Relaxed structures: Na4RaP2

In Na4RaP2, every Ra atom was replaced by Sr or Ba. Each began in the structure of Na4RaP2, and the atoms and the lattice relaxed within its symmetry.

Na4RaP2 (R-3m), relaxed in optB88-vdW (VASP):
{"group": "R-3m", "cell": {"a": 4.909, "c": 26.258}, "sites": [["Na", "6c", 0, 0, 0.1389], ["Na", "6c", 0, 0, 0.4234], ["P", "6c", 0, 0, 0.2507], ["Ra", "3a", 0, 0, 0]]}

Na4RaP2 (R-3m), relaxed in r2SCAN+SOC (our DFT code):
{"group": "R-3m", "cell": {"a": 4.913, "c": 26.34}, "sites": [["Na", "6c", 0, 0, 0.1387], ["Na", "6c", 0, 0, 0.4232], ["P", "6c", 0, 0, 0.2501], ["Ra", "3a", 0, 0, 0]]}

Na4SrP2 (R-3m), relaxed in PBEsol (our DFT code):
{"group": "R-3m", "cell": {"a": 4.819, "c": 24.446}, "sites": [["Na", "6c", 0, 0, 0.1386], ["Na", "6c", 0, 0, 0.4097], ["P", "6c", 0, 0, 0.2587], ["Sr", "3a", 0, 0, 0]]}

Na4SrP2 (R-3m), relaxed in r2SCAN (our DFT code):
{"group": "R-3m", "cell": {"a": 4.835, "c": 24.694}, "sites": [["Na", "6c", 0, 0, 0.1382], ["Na", "6c", 0, 0, 0.4103], ["P", "6c", 0, 0, 0.2572], ["Sr", "3a", 0, 0, 0]]}

Na4SrP2 (R-3m), relaxed in optB88-vdW (VASP):
{"group": "R-3m", "cell": {"a": 4.832, "c": 24.62}, "sites": [["Na", "6c", 0, 0, 0.1386], ["Na", "6c", 0, 0, 0.4109], ["P", "6c", 0, 0, 0.2578], ["Sr", "3a", 0, 0, 0]]}

Na4SrP2 (R-3m), relaxed in r2SCAN+SOC (our DFT code):
{"group": "R-3m", "cell": {"a": 4.833, "c": 24.676}, "sites": [["Na", "6c", 0, 0, 0.1382], ["Na", "6c", 0, 0, 0.4103], ["P", "6c", 0, 0, 0.2573], ["Sr", "3a", 0, 0, 0]]}

Na4BaP2 (R-3m), relaxed in optB88-vdW (VASP):
{"group": "R-3m", "cell": {"a": 4.881, "c": 25.603}, "sites": [["Ba", "3a", 0, 0, 0], ["Na", "6c", 0, 0, 0.1388], ["Na", "6c", 0, 0, 0.4192], ["P", "6c", 0, 0, 0.2534]]}

Na4BaP2 (R-3m), relaxed in r2SCAN+SOC (our DFT code):
{"group": "R-3m", "cell": {"a": 4.885, "c": 25.723}, "sites": [["Ba", "3a", 0, 0, 0], ["Na", "6c", 0, 0, 0.1385], ["Na", "6c", 0, 0, 0.4193], ["P", "6c", 0, 0, 0.2526]]}

Na4BaP2 (R-3m), held on the lattice of Na4RaP2, relaxed in HSE06 (our DFT code):
{"group": "R-3m", "cell": {"a": 4.91, "c": 26.319}, "sites": [["Ba", "3a", 0, 0, 0], ["Na", "6c", 0, 0, 0.1384], ["Na", "6c", 0, 0, 0.4198], ["P", "6c", 0, 0, 0.2525]]}

Na4BaP2 (R-3m), held on the lattice of Na4RaP2, relaxed in PBEsol (our DFT code):
{"group": "R-3m", "cell": {"a": 4.894, "c": 26.014}, "sites": [["Ba", "3a", 0, 0, 0], ["Na", "6c", 0, 0, 0.1385], ["Na", "6c", 0, 0, 0.4184], ["P", "6c", 0, 0, 0.2541]]}

Na4BaP2 (R-3m), held on the lattice of Na4RaP2, relaxed in r2SCAN (our DFT code):
{"group": "R-3m", "cell": {"a": 4.915, "c": 26.37}, "sites": [["Ba", "3a", 0, 0, 0], ["Na", "6c", 0, 0, 0.1383], ["Na", "6c", 0, 0, 0.4197], ["P", "6c", 0, 0, 0.2522]]}

Na4BaP2 (R-3m), held on the lattice of Na4RaP2, relaxed in optB88-vdW (VASP):
{"group": "R-3m", "cell": {"a": 4.909, "c": 26.259}, "sites": [["Ba", "3a", 0, 0, 0], ["Na", "6c", 0, 0, 0.1386], ["Na", "6c", 0, 0, 0.4195], ["P", "6c", 0, 0, 0.253]]}

Na4BaP2 (R-3m), held on the lattice of Na4RaP2, relaxed in r2SCAN+SOC (our DFT code):
{"group": "R-3m", "cell": {"a": 4.912, "c": 26.339}, "sites": [["Ba", "3a", 0, 0, 0], ["Na", "6c", 0, 0, 0.1382], ["Na", "6c", 0, 0, 0.4196], ["P", "6c", 0, 0, 0.2522]]}
